Relaxed structures from a DFT study of Mn on W's site beside a vacancy of Se in free-standing monolayer 2H-WSe2

They can include metastable forms and reference structures, such as a clean host or a free molecule. Learned potentials proposed many of the starting structures, and made any amorphous part.

A slab (MnSe71W35, charge -2, net moment 5 μB), relaxed in HSE06:
107
Lattice="19.7233 0 0 -9.8616 17.0809 0 0 0 19" pbc="T T F"
Se 3.289 1.925 7.817
Se 16.433 1.926 7.817
Se -1.661 4.792 7.792
Se 1.661 4.793 7.793
Se -6.541 13.245 7.845
Se 6.54 13.245 7.845
Se -8.137 16.06 7.779
Se -4.891 16.114 7.833
Se 4.893 16.115 7.835
Se 8.137 16.06 7.779
Se 0 1.836 7.943
Se 6.576 1.904 7.881
Se 9.861 1.903 7.898
Se 13.147 1.904 7.881
Se 8.217 4.745 7.903
Se 11.506 4.745 7.903
Se 4.933 4.756 7.882
Se 14.79 4.756 7.882
Se -3.291 7.605 7.877
Se 0 7.625 7.859
Se 3.29 7.605 7.877
Se 6.573 7.589 7.897
Se 9.861 7.584 7.905
Se 13.15 7.589 7.897
Se -4.922 10.428 7.888
Se -1.642 10.45 7.879
Se 1.642 10.45 7.879
Se 4.921 10.428 7.888
Se 8.211 10.42 7.891
Se 11.512 10.42 7.891
Se 9.862 13.246 7.857
Se -3.274 13.279 7.881
Se 0 13.288 7.883
Se 3.274 13.279 7.881
Se -1.634 16.134 7.883
Se 1.635 16.134 7.884
W -1.619 2.937 9.415
W 1.614 2.937 9.413
Mn 9.859 16.706 9.358
W 3.347 0.024 9.459
W 16.379 0.026 9.461
W 4.906 2.85 9.518
W 14.816 2.849 9.518
W -3.262 5.704 9.528
W 0 5.698 9.483
W 3.262 5.704 9.528
W -1.645 8.551 9.533
W 1.644 8.552 9.533
W -6.558 11.382 9.544
W -3.28 11.385 9.546
W 0 11.392 9.544
W 3.28 11.386 9.546
W 6.558 11.382 9.544
W 9.862 11.375 9.538
W -4.929 14.23 9.523
W -1.639 14.237 9.544
W 1.639 14.237 9.545
W 4.929 14.23 9.524
W 8.181 14.163 9.494
W 11.542 14.163 9.494
W -3.291 17.072 9.532
W 3.291 17.073 9.532
W 9.862 0.001 9.551
W 8.21 2.844 9.556
W 11.512 2.844 9.556
W 6.567 5.695 9.555
W 9.861 5.688 9.565
W 13.156 5.695 9.556
W -4.923 8.537 9.553
W 4.923 8.537 9.553
W 8.213 8.532 9.56
W 11.51 8.532 9.56
Se 3.168 1.911 11.118
Se 16.553 1.911 11.12
Se -8.247 16.179 11.075
Se 8.246 16.178 11.077
Se 6.537 1.894 11.194
Se 9.861 1.896 11.214
Se 13.185 1.894 11.195
Se -1.591 4.721 11.167
Se 1.59 4.721 11.166
Se 4.9 4.735 11.191
Se 8.207 4.738 11.219
Se 11.516 4.739 11.219
Se 14.822 4.735 11.191
Se -3.269 7.583 11.202
Se 0 7.577 11.172
Se 3.269 7.583 11.202
Se 6.563 7.588 11.219
Se 9.861 7.589 11.221
Se 13.16 7.588 11.218
Se -4.922 10.437 11.21
Se -1.639 10.438 11.205
Se 1.639 10.438 11.205
Se 4.922 10.437 11.21
Se 8.214 10.441 11.206
Se 11.509 10.441 11.206
Se -6.568 13.289 11.199
Se -3.292 13.292 11.197
Se 0 13.288 11.207
Se 3.291 13.292 11.197
Se 6.568 13.288 11.199
Se 9.862 13.294 11.164
Se -4.955 16.141 11.178
Se -1.653 16.136 11.204
Se 1.653 16.136 11.204
Se 4.956 16.141 11.177

A slab (MnSe71W35, charge -2, net moment 3 μB), relaxed in HSE06:
107
Lattice="19.7233 0 0 -9.8616 17.0809 0 0 0 19" pbc="T T F"
Se 0 1.837 7.773
Se 3.291 1.917 7.827
Se 16.435 1.915 7.828
Se -1.659 4.762 7.8
Se 1.659 4.758 7.802
Se -8.13 16.074 7.794
Se 8.123 16.068 7.789
Se 6.577 1.91 7.886
Se 9.862 1.909 7.905
Se 13.147 1.909 7.886
Se 4.939 4.755 7.883
Se 8.22 4.753 7.909
Se 11.504 4.753 7.909
Se 14.785 4.755 7.882
Se -3.289 7.593 7.88
Se 0 7.614 7.854
Se 3.29 7.592 7.879
Se 6.577 7.598 7.904
Se 9.862 7.598 7.914
Se 13.147 7.598 7.904
Se -4.921 10.429 7.896
Se -1.642 10.444 7.882
Se 1.642 10.444 7.882
Se 4.92 10.428 7.896
Se 8.217 10.445 7.901
Se 11.506 10.445 7.901
Se -6.53 13.254 7.864
Se -3.27 13.282 7.886
Se 0 13.287 7.889
Se 3.269 13.281 7.885
Se 6.529 13.252 7.864
Se 9.862 13.32 7.897
Se -4.898 16.129 7.863
Se -1.633 16.136 7.887
Se 1.632 16.136 7.887
Se 4.896 16.127 7.862
Mn -0.008 0.017 9.415
W -1.555 2.873 9.402
W 1.56 2.867 9.405
W 3.32 0.034 9.488
W 6.584 0.002 9.54
W 13.138 0.002 9.54
W 16.402 0.028 9.487
W 4.908 2.856 9.525
W 14.816 2.856 9.524
W -3.265 5.684 9.525
W 0 5.687 9.477
W 3.266 5.684 9.525
W -1.64 8.54 9.533
W 1.64 8.539 9.533
W 0 11.386 9.547
W -8.138 14.239 9.514
W -4.916 14.229 9.537
W 4.915 14.229 9.537
W 8.138 14.237 9.513
W 9.861 0.003 9.556
W 8.211 2.852 9.562
W 11.514 2.851 9.562
W 6.568 5.7 9.56
W 9.862 5.699 9.572
W 13.156 5.7 9.56
W -4.919 8.534 9.557
W 4.919 8.533 9.557
W 8.215 8.551 9.568
W 11.509 8.551 9.568
W -6.558 11.385 9.554
W -3.276 11.387 9.551
W 3.276 11.386 9.551
W 6.558 11.384 9.555
W 9.862 11.407 9.55
W -1.637 14.238 9.55
W 1.637 14.238 9.55
Se 3.162 1.921 11.129
Se 16.565 1.92 11.124
Se -1.576 4.676 11.15
Se 1.577 4.675 11.149
Se -8.196 16.17 11.145
Se 8.192 16.167 11.146
Se 6.539 1.901 11.203
Se 9.862 1.902 11.218
Se 13.186 1.901 11.202
Se 4.901 4.738 11.198
Se 8.208 4.747 11.225
Se 11.516 4.747 11.224
Se 14.824 4.737 11.197
Se -3.262 7.566 11.2
Se 0 7.558 11.172
Se 3.262 7.566 11.2
Se 6.564 7.596 11.223
Se 9.862 7.602 11.227
Se 13.159 7.595 11.223
Se -4.916 10.434 11.215
Se -1.637 10.427 11.206
Se 1.637 10.427 11.206
Se 4.916 10.433 11.215
Se 8.22 10.463 11.217
Se 11.504 10.463 11.217
Se -6.552 13.291 11.211
Se -3.282 13.29 11.208
Se 0 13.284 11.211
Se 3.281 13.29 11.209
Se 6.551 13.29 11.21
Se 9.862 13.362 11.154
Se -1.648 16.137 11.212
Se 1.647 16.137 11.212
Se -4.942 16.152 11.18
Se 4.939 16.151 11.18

A slab (MnSe71W35, charge -1, net moment 2 μB), relaxed in HSE06:
107
Lattice="19.7233 0 0 -9.8616 17.0809 0 0 0 19" pbc="T T F"
Se 0 1.774 7.836
Se 3.293 1.929 7.805
Se 16.43 1.929 7.805
Se -1.655 4.748 7.799
Se 1.654 4.748 7.799
Se 0 7.606 7.845
Se -6.538 13.257 7.837
Se 6.538 13.257 7.837
Se -8.17 16.09 7.791
Se -4.908 16.128 7.835
Se 4.907 16.128 7.834
Se 8.169 16.089 7.79
Se 6.577 1.91 7.868
Se 9.862 1.909 7.885
Se 13.146 1.91 7.867
Se 4.938 4.756 7.867
Se 8.219 4.751 7.889
Se 11.504 4.751 7.889
Se 14.785 4.756 7.867
Se -3.289 7.59 7.866
Se 3.288 7.59 7.866
Se 6.575 7.595 7.885
Se 9.862 7.593 7.894
Se 13.148 7.595 7.885
Se -4.924 10.429 7.879
Se -1.643 10.442 7.867
Se 1.642 10.442 7.867
Se 4.924 10.429 7.878
Se 8.215 10.436 7.879
Se 11.508 10.436 7.879
Se -3.274 13.283 7.867
Se 0 13.288 7.871
Se 3.274 13.283 7.867
Se 9.862 13.29 7.861
Se -1.637 16.139 7.869
Se 1.637 16.139 7.869
W -1.577 2.857 9.405
W 1.578 2.856 9.405
Mn 9.861 16.886 9.359
W 3.318 0.049 9.462
W 6.571 0.002 9.52
W 9.862 0.005 9.537
W 13.152 0.002 9.52
W 16.405 0.048 9.462
W 4.91 2.856 9.509
W 8.211 2.85 9.544
W 11.513 2.85 9.544
W 14.813 2.856 9.509
W -3.267 5.681 9.514
W 0 5.679 9.474
W 3.267 5.681 9.514
W 6.57 5.699 9.544
W 13.154 5.699 9.544
W -4.922 8.534 9.54
W -1.641 8.538 9.52
W 1.641 8.538 9.52
W 4.922 8.534 9.54
W 8.214 8.546 9.548
W 11.509 8.546 9.548
W -6.567 11.39 9.533
W -3.281 11.388 9.533
W 0 11.388 9.53
W 3.281 11.388 9.533
W 6.567 11.39 9.533
W 9.862 11.395 9.528
W -8.159 14.228 9.486
W -4.929 14.234 9.514
W -1.641 14.24 9.531
W 1.64 14.24 9.531
W 4.929 14.233 9.514
W 8.159 14.228 9.486
W 9.862 5.696 9.553
Se 3.176 1.923 11.125
Se 16.547 1.922 11.124
Se -1.582 4.675 11.143
Se 1.582 4.675 11.142
Se 9.862 13.339 11.139
Se -8.261 16.208 11.065
Se 8.26 16.208 11.065
Se 6.541 1.899 11.185
Se 9.862 1.901 11.201
Se 13.182 1.899 11.185
Se 4.905 4.738 11.184
Se 8.209 4.745 11.208
Se 11.514 4.745 11.208
Se 14.818 4.738 11.184
Se -3.266 7.568 11.186
Se 0 7.56 11.161
Se 3.266 7.568 11.186
Se 6.565 7.594 11.207
Se 9.862 7.599 11.21
Se 13.158 7.594 11.207
Se -4.923 10.438 11.195
Se -1.64 10.43 11.19
Se 1.64 10.43 11.19
Se 4.923 10.438 11.195
Se 8.219 10.457 11.198
Se 11.504 10.457 11.198
Se -6.565 13.301 11.189
Se -3.289 13.294 11.186
Se 0 13.287 11.192
Se 3.289 13.294 11.186
Se 6.565 13.3 11.189
Se -1.653 16.14 11.191
Se 1.653 16.14 11.191
Se -4.958 16.151 11.162
Se 4.957 16.15 11.162

A slab (MnSe71W35, charge -2, net moment 3 μB), relaxed in HSE06:
107
Lattice="19.7233 0 0 -9.8616 17.0809 0 0 0 19" pbc="T T F"
Se 0 1.866 7.779
Se 3.273 1.913 7.811
Se 16.45 1.913 7.81
Se -1.661 4.79 7.779
Se 1.66 4.789 7.779
Se 0 7.633 7.841
Se -8.205 16.075 7.81
Se -4.921 16.12 7.842
Se 4.921 16.119 7.841
Se 8.206 16.075 7.81
Se 6.567 1.903 7.876
Se 9.862 1.902 7.894
Se 13.156 1.903 7.875
Se 8.217 4.742 7.9
Se 11.506 4.742 7.9
Se 4.932 4.75 7.87
Se 14.791 4.75 7.87
Se -3.292 7.603 7.869
Se 3.291 7.603 7.869
Se 6.572 7.587 7.895
Se 9.862 7.582 7.905
Se 13.151 7.587 7.895
Se -4.928 10.433 7.888
Se 4.928 10.433 7.888
Se 8.212 10.419 7.896
Se 11.511 10.419 7.896
Se -1.645 10.454 7.874
Se 1.645 10.454 7.874
Se 9.862 13.239 7.863
Se -6.558 13.26 7.854
Se -3.283 13.284 7.88
Se 0 13.293 7.88
Se 3.283 13.284 7.88
Se 6.559 13.259 7.854
Se -1.642 16.136 7.881
Se 1.642 16.136 7.881
W -1.552 2.905 9.378
W 1.552 2.906 9.379
Mn 9.862 17.001 9.391
W 3.3 0.017 9.466
W 9.862 0.001 9.546
W 16.423 0.017 9.466
W 4.895 2.849 9.51
W 14.828 2.849 9.509
W -3.265 5.694 9.513
W -0.001 5.705 9.461
W 3.264 5.694 9.513
W -4.921 8.536 9.549
W -1.641 8.55 9.523
W 1.641 8.55 9.523
W 4.921 8.536 9.548
W -6.563 11.387 9.547
W -3.284 11.388 9.543
W 0 11.395 9.538
W 3.284 11.388 9.543
W 6.563 11.387 9.547
W 9.861 11.37 9.547
W -4.937 14.235 9.526
W -1.643 14.238 9.541
W 1.643 14.238 9.541
W 4.937 14.234 9.526
W 8.209 14.168 9.507
W 11.514 14.169 9.507
W -3.302 17.078 9.528
W 3.302 17.077 9.528
W 8.207 2.841 9.551
W 11.517 2.841 9.551
W 6.562 5.689 9.55
W 9.861 5.685 9.563
W 13.161 5.689 9.55
W 8.212 8.528 9.56
W 11.511 8.528 9.561
Se 3.134 1.919 11.101
Se 16.589 1.918 11.101
Se -1.575 4.695 11.137
Se 1.574 4.696 11.137
Se -8.287 16.189 11.073
Se 8.287 16.189 11.072
Se 6.526 1.896 11.189
Se 9.862 1.895 11.209
Se 13.198 1.895 11.189
Se 4.891 4.729 11.185
Se 8.204 4.735 11.214
Se 11.519 4.735 11.214
Se 14.832 4.729 11.185
Se -3.263 7.573 11.191
Se 0 7.571 11.161
Se 3.262 7.573 11.191
Se 6.558 7.582 11.215
Se 9.861 7.584 11.221
Se 13.165 7.582 11.215
Se -4.922 10.436 11.208
Se -1.639 10.436 11.197
Se 1.639 10.436 11.197
Se 4.922 10.436 11.208
Se 8.211 10.435 11.21
Se 11.512 10.435 11.211
Se -6.576 13.296 11.202
Se -3.295 13.294 11.196
Se 0 13.29 11.202
Se 3.295 13.294 11.196
Se 6.576 13.296 11.202
Se 9.862 13.282 11.185
Se -4.972 16.149 11.173
Se -1.658 16.139 11.198
Se 1.658 16.139 11.198
Se 4.972 16.149 11.173

A slab (MnSe71W35, charge +1, net moment 2 μB), relaxed in rev-vdW-DF2:
107
Lattice="19.8263 0 0 -9.9132 17.1701 0 0 0 19" pbc="T T F"
Se 3.303 1.933 7.795
Se 6.609 1.917 7.842
Se 13.218 1.917 7.845
Se 16.522 1.933 7.797
Se -1.671 4.787 7.783
Se 1.67 4.787 7.782
Se -3.313 7.63 7.849
Se 0 7.636 7.841
Se 3.312 7.631 7.847
Se -1.654 10.493 7.845
Se 1.653 10.493 7.845
Se -6.595 13.328 7.819
Se 6.595 13.329 7.821
Se 9.913 13.324 7.821
Se -3.301 13.351 7.841
Se 0 13.356 7.848
Se 3.301 13.352 7.842
Se -8.262 16.175 7.77
Se -4.954 16.213 7.822
Se -1.651 16.222 7.846
Se 1.652 16.222 7.847
Se 4.954 16.214 7.825
Se 8.262 16.175 7.772
Se 9.914 1.914 7.861
Se 4.961 4.772 7.855
Se 8.262 4.77 7.864
Se 11.565 4.77 7.866
Se 14.865 4.772 7.857
Se 6.611 7.626 7.858
Se 9.913 7.622 7.867
Se 13.215 7.625 7.86
Se -4.957 10.483 7.854
Se 4.956 10.483 7.854
Se 8.259 10.476 7.85
Se 11.567 10.475 7.851
Se -0.001 1.781 7.989
Mn 9.913 16.945 9.339
W -1.641 2.924 9.443
W 1.64 2.924 9.441
W 3.276 0.018 9.464
W 6.597 0.008 9.518
W 9.913 0.002 9.534
W 13.229 0.008 9.52
W 16.551 0.018 9.467
W 4.941 2.854 9.518
W 8.252 2.86 9.541
W 11.574 2.86 9.543
W 14.885 2.854 9.522
W -3.285 5.717 9.529
W 0 5.687 9.493
W 3.284 5.716 9.527
W 6.606 5.724 9.543
W 9.913 5.718 9.55
W 13.22 5.724 9.546
W -1.658 8.582 9.525
W 1.657 8.582 9.524
W 4.958 8.577 9.538
W 8.259 8.58 9.544
W 11.567 8.58 9.545
W 14.868 8.577 9.54
W -3.304 11.447 9.529
W 0 11.444 9.528
W 3.304 11.447 9.529
W 6.613 11.445 9.529
W 9.913 11.437 9.524
W 13.213 11.445 9.529
W -8.248 14.303 9.483
W -4.968 14.305 9.51
W -1.656 14.312 9.526
W 1.656 14.312 9.527
W 4.968 14.305 9.512
W 8.249 14.304 9.484
Se -8.351 16.291 11.077
Se 8.353 16.29 11.078
Se 3.203 1.918 11.159
Se 6.584 1.902 11.212
Se 9.912 1.904 11.22
Se 13.242 1.902 11.215
Se 16.624 1.918 11.162
Se -1.612 4.735 11.198
Se 1.613 4.734 11.197
Se 4.94 4.758 11.206
Se 8.254 4.763 11.228
Se 11.571 4.764 11.229
Se 14.886 4.758 11.209
Se -3.296 7.621 11.214
Se 0 7.604 11.186
Se 3.296 7.621 11.212
Se 6.604 7.629 11.228
Se 9.913 7.629 11.228
Se 13.221 7.629 11.23
Se -4.957 10.496 11.213
Se -1.651 10.49 11.21
Se 1.651 10.489 11.21
Se 4.957 10.495 11.212
Se 8.262 10.497 11.217
Se 11.564 10.497 11.217
Se -6.621 13.37 11.198
Se -3.315 13.363 11.203
Se 0 13.358 11.206
Se 3.315 13.363 11.204
Se 6.621 13.369 11.198
Se 9.914 13.373 11.174
Se -4.999 16.23 11.173
Se -1.666 16.22 11.206
Se 1.665 16.22 11.208
Se 4.999 16.23 11.175

A slab (MnSe71W35, net moment 1 μB), relaxed in rev-vdW-DF2:
107
Lattice="19.8263 0 0 -9.9132 17.1701 0 0 0 19" pbc="T T F"
Se 0 1.784 7.768
Se 3.279 1.934 7.805
Se 6.602 1.916 7.849
Se 13.224 1.916 7.85
Se 16.547 1.935 7.806
Se -1.657 4.749 7.792
Se 1.655 4.748 7.792
Se -3.308 7.621 7.85
Se -0.001 7.636 7.829
Se 3.307 7.621 7.849
Se -1.655 10.493 7.848
Se 1.654 10.493 7.848
Se -6.605 13.349 7.829
Se 6.604 13.35 7.829
Se 9.913 13.342 7.821
Se -3.304 13.355 7.847
Se 3.303 13.355 7.847
Se -8.293 16.22 7.792
Se -4.955 16.218 7.82
Se 4.955 16.218 7.82
Se 8.292 16.22 7.793
Se 9.913 1.915 7.867
Se 4.958 4.769 7.851
Se 8.26 4.77 7.872
Se 11.566 4.77 7.872
Se 14.868 4.77 7.852
Se 6.609 7.628 7.866
Se 9.913 7.627 7.873
Se 13.216 7.628 7.866
Se -4.959 10.487 7.858
Se 4.958 10.487 7.858
Se 8.259 10.486 7.858
Se 11.566 10.486 7.858
Se 0 13.358 7.851
Se -1.652 16.223 7.852
Se 1.652 16.223 7.853
Mn 9.913 17.124 9.331
W -1.53 2.846 9.428
W 1.53 2.844 9.427
W 3.28 0.023 9.466
W 6.592 0.005 9.522
W 9.913 0.003 9.538
W 13.234 0.005 9.523
W 16.546 0.023 9.467
W 4.929 2.86 9.517
W 8.249 2.858 9.546
W 11.577 2.858 9.546
W 14.897 2.86 9.519
W -3.282 5.697 9.519
W -0.001 5.694 9.48
W 3.281 5.697 9.518
W 6.599 5.721 9.545
W 13.226 5.721 9.546
W -4.952 8.578 9.541
W -1.651 8.577 9.522
W 1.65 8.576 9.521
W 4.951 8.578 9.54
W 8.258 8.586 9.549
W 11.567 8.586 9.549
W -3.306 11.448 9.531
W 0 11.445 9.529
W 3.305 11.448 9.531
W -6.613 11.457 9.532
W 6.612 11.457 9.532
W 9.913 11.455 9.529
W -8.268 14.327 9.486
W -4.968 14.318 9.514
W -1.656 14.313 9.53
W 1.655 14.313 9.53
W 4.968 14.318 9.514
W 8.268 14.327 9.486
W 9.913 5.721 9.555
Se 3.173 1.919 11.144
Se 16.654 1.92 11.145
Se -8.382 16.346 11.052
Se 8.382 16.346 11.052
Se 6.571 1.904 11.212
Se 9.913 1.906 11.223
Se 13.255 1.904 11.213
Se -1.585 4.689 11.171
Se 1.585 4.688 11.17
Se 4.928 4.754 11.21
Se 8.25 4.764 11.229
Se 11.575 4.764 11.23
Se 14.898 4.755 11.211
Se -3.286 7.604 11.207
Se 0 7.595 11.184
Se 3.285 7.604 11.206
Se 6.599 7.629 11.227
Se 9.913 7.633 11.232
Se 13.226 7.63 11.228
Se -4.958 10.498 11.213
Se -1.652 10.485 11.207
Se 1.651 10.485 11.207
Se 4.957 10.497 11.213
Se 8.262 10.508 11.218
Se 11.564 10.508 11.218
Se -6.631 13.391 11.195
Se -3.318 13.365 11.204
Se 0 13.357 11.209
Se 3.317 13.365 11.204
Se 6.63 13.391 11.195
Se 9.913 13.394 11.184
Se -5.004 16.236 11.181
Se -1.668 16.222 11.209
Se 1.667 16.221 11.21
Se 5.004 16.236 11.182

A slab (MnSe71W35, charge -1, net moment 2 μB), relaxed in rev-vdW-DF2:
107
Lattice="19.8263 0 0 -9.9132 17.1701 0 0 0 19" pbc="T T F"
Se 0 1.74 7.81
Se 3.3 1.934 7.785
Se 6.607 1.917 7.842
Se 13.219 1.917 7.842
Se 16.526 1.935 7.784
Se -1.654 4.743 7.793
Se 1.654 4.743 7.793
Se 4.96 4.774 7.845
Se 14.867 4.774 7.846
Se -3.303 7.619 7.848
Se 0 7.629 7.83
Se 3.303 7.619 7.847
Se -1.652 10.489 7.846
Se 1.652 10.489 7.846
Se -6.594 13.345 7.822
Se -3.298 13.35 7.842
Se 6.595 13.345 7.822
Se 0 13.353 7.846
Se 3.298 13.35 7.842
Se 9.913 13.361 7.828
Se -8.257 16.205 7.775
Se -4.945 16.213 7.808
Se -1.649 16.22 7.843
Se 1.649 16.22 7.843
Se 4.945 16.213 7.808
Se 8.258 16.205 7.775
Se 9.913 1.916 7.859
Se 8.261 4.774 7.866
Se 11.566 4.774 7.866
Se 6.609 7.633 7.863
Se 9.913 7.633 7.87
Se 13.218 7.633 7.863
Se -4.955 10.486 7.856
Se 4.955 10.486 7.856
Se 8.26 10.494 7.857
Se 11.566 10.494 7.857
Mn 9.914 17.034 9.331
W -1.568 2.827 9.418
W 1.567 2.828 9.418
W 3.314 0.042 9.456
W 6.598 0.001 9.513
W 9.913 0.001 9.53
W 13.228 0.001 9.512
W 16.512 0.043 9.456
W 4.934 2.863 9.508
W 8.252 2.86 9.538
W 11.574 2.861 9.538
W 14.892 2.863 9.508
W -3.281 5.697 9.515
W 0 5.692 9.483
W 3.281 5.697 9.515
W 6.601 5.725 9.54
W 9.913 5.724 9.549
W 13.225 5.725 9.54
W -4.947 8.577 9.538
W -1.648 8.575 9.521
W 1.648 8.575 9.521
W 4.947 8.577 9.537
W 8.258 8.591 9.545
W 11.568 8.592 9.545
W -3.301 11.446 9.528
W 0 11.443 9.526
W 3.301 11.446 9.528
W -6.607 11.457 9.529
W 6.607 11.457 9.529
W 9.913 11.463 9.526
W -8.241 14.333 9.482
W -4.959 14.313 9.508
W -1.652 14.311 9.524
W 1.652 14.311 9.523
W 4.959 14.314 9.508
W 8.241 14.333 9.482
Se 3.194 1.918 11.148
Se 16.632 1.918 11.148
Se -8.348 16.338 11.054
Se 8.349 16.339 11.054
Se 6.575 1.904 11.201
Se 9.913 1.906 11.214
Se 13.251 1.904 11.201
Se -1.591 4.675 11.164
Se 1.591 4.676 11.164
Se 4.931 4.755 11.202
Se 8.252 4.766 11.222
Se 11.575 4.766 11.222
Se 14.896 4.755 11.202
Se -3.284 7.6 11.204
Se 0 7.591 11.184
Se 3.284 7.6 11.204
Se 6.6 7.632 11.222
Se 9.913 7.637 11.225
Se 13.227 7.632 11.222
Se -4.953 10.496 11.21
Se -1.65 10.482 11.205
Se 1.65 10.482 11.205
Se 4.953 10.496 11.21
Se 8.262 10.515 11.213
Se 11.564 10.515 11.213
Se -6.619 13.389 11.194
Se -3.311 13.364 11.2
Se 0 13.355 11.204
Se 3.311 13.364 11.199
Se 6.62 13.389 11.194
Se 9.913 13.413 11.169
Se -4.994 16.235 11.174
Se -1.665 16.221 11.202
Se 1.665 16.221 11.202
Se 4.994 16.235 11.174

A slab (MnSe71W35, charge -2, net moment 3 μB), relaxed in rev-vdW-DF2:
107
Lattice="19.8263 0 0 -9.9132 17.1701 0 0 0 19" pbc="T T F"
Se 0 1.84 7.746
Se 3.294 1.93 7.8
Se 16.532 1.93 7.801
Se -1.662 4.773 7.795
Se 1.661 4.773 7.795
Se 0 7.647 7.845
Se -6.599 13.344 7.841
Se 6.599 13.344 7.841
Se -8.305 16.197 7.832
Se -4.965 16.21 7.836
Se 4.965 16.21 7.837
Se 8.305 16.198 7.833
Se 6.602 1.912 7.868
Se 9.913 1.911 7.887
Se 13.225 1.912 7.869
Se 4.958 4.774 7.865
Se 8.26 4.768 7.894
Se 11.566 4.768 7.894
Se 14.868 4.774 7.866
Se -3.305 7.632 7.866
Se 3.305 7.632 7.865
Se 6.607 7.629 7.891
Se 9.913 7.627 7.901
Se 13.219 7.629 7.891
Se -4.958 10.489 7.885
Se -1.654 10.499 7.87
Se 1.654 10.499 7.87
Se 4.958 10.489 7.885
Se 8.258 10.483 7.891
Se 11.569 10.483 7.891
Se 9.913 13.325 7.857
Se -3.303 13.353 7.872
Se 0 13.357 7.872
Se 3.303 13.353 7.872
Se -1.654 16.22 7.872
Se 1.655 16.22 7.873
Mn 0 0.079 9.381
W -1.558 2.854 9.411
W 1.557 2.854 9.411
W 3.296 0.039 9.478
W 16.531 0.04 9.479
W 4.923 2.862 9.526
W 14.903 2.862 9.527
W -3.281 5.711 9.529
W 0 5.706 9.487
W 3.281 5.711 9.529
W -1.649 8.583 9.54
W 1.649 8.583 9.54
W -4.97 14.311 9.536
W 4.97 14.311 9.537
W 8.253 14.265 9.519
W 11.573 14.265 9.519
W -3.326 17.166 9.538
W 3.326 17.166 9.539
W 9.913 -0.001 9.557
W 8.249 2.854 9.564
W 11.577 2.854 9.565
W 6.597 5.719 9.565
W 9.913 5.718 9.577
W 13.229 5.719 9.565
W -4.944 8.577 9.563
W 4.944 8.577 9.563
W 8.255 8.58 9.575
W 11.571 8.58 9.575
W -3.302 11.447 9.555
W 0 11.449 9.551
W 3.302 11.447 9.556
W 9.913 11.444 9.562
W -6.603 11.463 9.561
W 6.603 11.463 9.561
W -1.653 14.311 9.551
W 1.653 14.311 9.551
Se -8.383 16.327 11.062
Se 8.383 16.328 11.062
Se 3.167 1.921 11.156
Se 6.562 1.901 11.222
Se 9.913 1.902 11.24
Se 13.264 1.901 11.223
Se 16.66 1.921 11.157
Se -1.587 4.684 11.17
Se 1.587 4.684 11.17
Se 4.92 4.753 11.22
Se 8.248 4.759 11.247
Se 11.578 4.759 11.247
Se 14.906 4.753 11.221
Se -3.279 7.604 11.227
Se 0 7.594 11.198
Se 3.279 7.604 11.226
Se 6.594 7.625 11.248
Se 13.233 7.625 11.248
Se -4.952 10.495 11.237
Se -1.649 10.486 11.23
Se 1.649 10.486 11.23
Se 4.952 10.495 11.237
Se 8.256 10.501 11.244
Se 11.571 10.501 11.244
Se -6.616 13.383 11.239
Se -3.315 13.365 11.225
Se 0 13.358 11.231
Se 3.315 13.365 11.226
Se 6.616 13.383 11.239
Se 9.913 13.373 11.217
Se -5.014 16.238 11.197
Se -1.671 16.222 11.226
Se 1.671 16.222 11.226
Se 5.014 16.238 11.198
Se 9.913 7.629 11.254
